Relaxed surfaces of KMo3Te3 (P63/m)

Miller indices refer to the conventional cell with roughly a = 9.8 Å, c = 4.6 Å. A slab's termination, or an adsorbate's site, needn't be the most stable one. Unless it was free, the lattice is the bulk crystal's, which may come from another functional.

A (10-10) slab with F added as an adsorbate (FK4Mo12Te12), relaxed in RPBE with the first 14 atoms held:
29
Lattice="9.2983 0 0 0 10.2104 0 0 0 21.6897" pbc="T T F"
Te 3.487 6.28 6.533
Te 8.136 6.28 6.533
Te 1.162 3.039 7.021
Te 5.811 3.039 7.021
K 3.487 0.077 7.079
K 8.136 0.077 7.079
Mo 1.162 5.654 8.15
Mo 5.811 5.654 8.15
Mo 3.487 4.135 8.399
Mo 8.136 4.135 8.399
Te 1.162 8.346 9.047
Te 5.811 8.346 9.047
Mo 3.487 6.623 9.352
Mo 8.136 6.623 9.352
Mo 1.16 3.591 9.836
Mo 5.814 3.591 9.837
Te 3.487 1.882 10.127
Te 8.136 1.877 10.167
Mo 1.164 6.084 10.783
Mo 5.81 6.084 10.783
Mo 3.487 4.558 11.03
Mo 8.136 4.568 11.037
Te 3.487 7.132 12.138
Te 8.136 7.177 12.134
Te 1.161 3.972 12.647
Te 5.813 3.972 12.648
K 1.369 0.112 12.849
K 5.597 0.119 12.856
F 3.482 0.13 13.9

A (10-10) slab with NH2 added as an adsorbate (H2K4Mo12NTe12), relaxed in RPBE with the first 14 atoms held:
31
Lattice="9.2983 0 0 0 10.2104 0 0 0 21.6897" pbc="T T F"
Te 3.487 6.28 6.533
Te 8.136 6.28 6.533
Te 1.162 3.039 7.021
Te 5.811 3.039 7.021
K 3.487 0.077 7.079
K 8.136 0.077 7.079
Mo 1.162 5.654 8.15
Mo 5.811 5.654 8.15
Mo 3.487 4.135 8.399
Mo 8.136 4.135 8.399
Te 1.162 8.346 9.047
Te 5.811 8.346 9.047
Mo 3.487 6.623 9.352
Mo 8.136 6.623 9.352
Mo 1.16 3.591 9.836
Mo 5.814 3.591 9.836
Te 3.487 1.879 10.132
Te 8.136 1.878 10.167
Mo 1.163 6.084 10.782
Mo 5.811 6.084 10.782
Mo 3.487 4.558 11.031
Mo 8.136 4.567 11.037
Te 3.487 7.136 12.139
Te 8.136 7.174 12.134
Te 1.161 3.971 12.647
Te 5.813 3.971 12.647
K 1.378 0.09 12.838
K 5.589 0.092 12.847
N 3.48 0.196 14.411
H 3.479 1.053 14.981
H 3.478 9.668 15.128
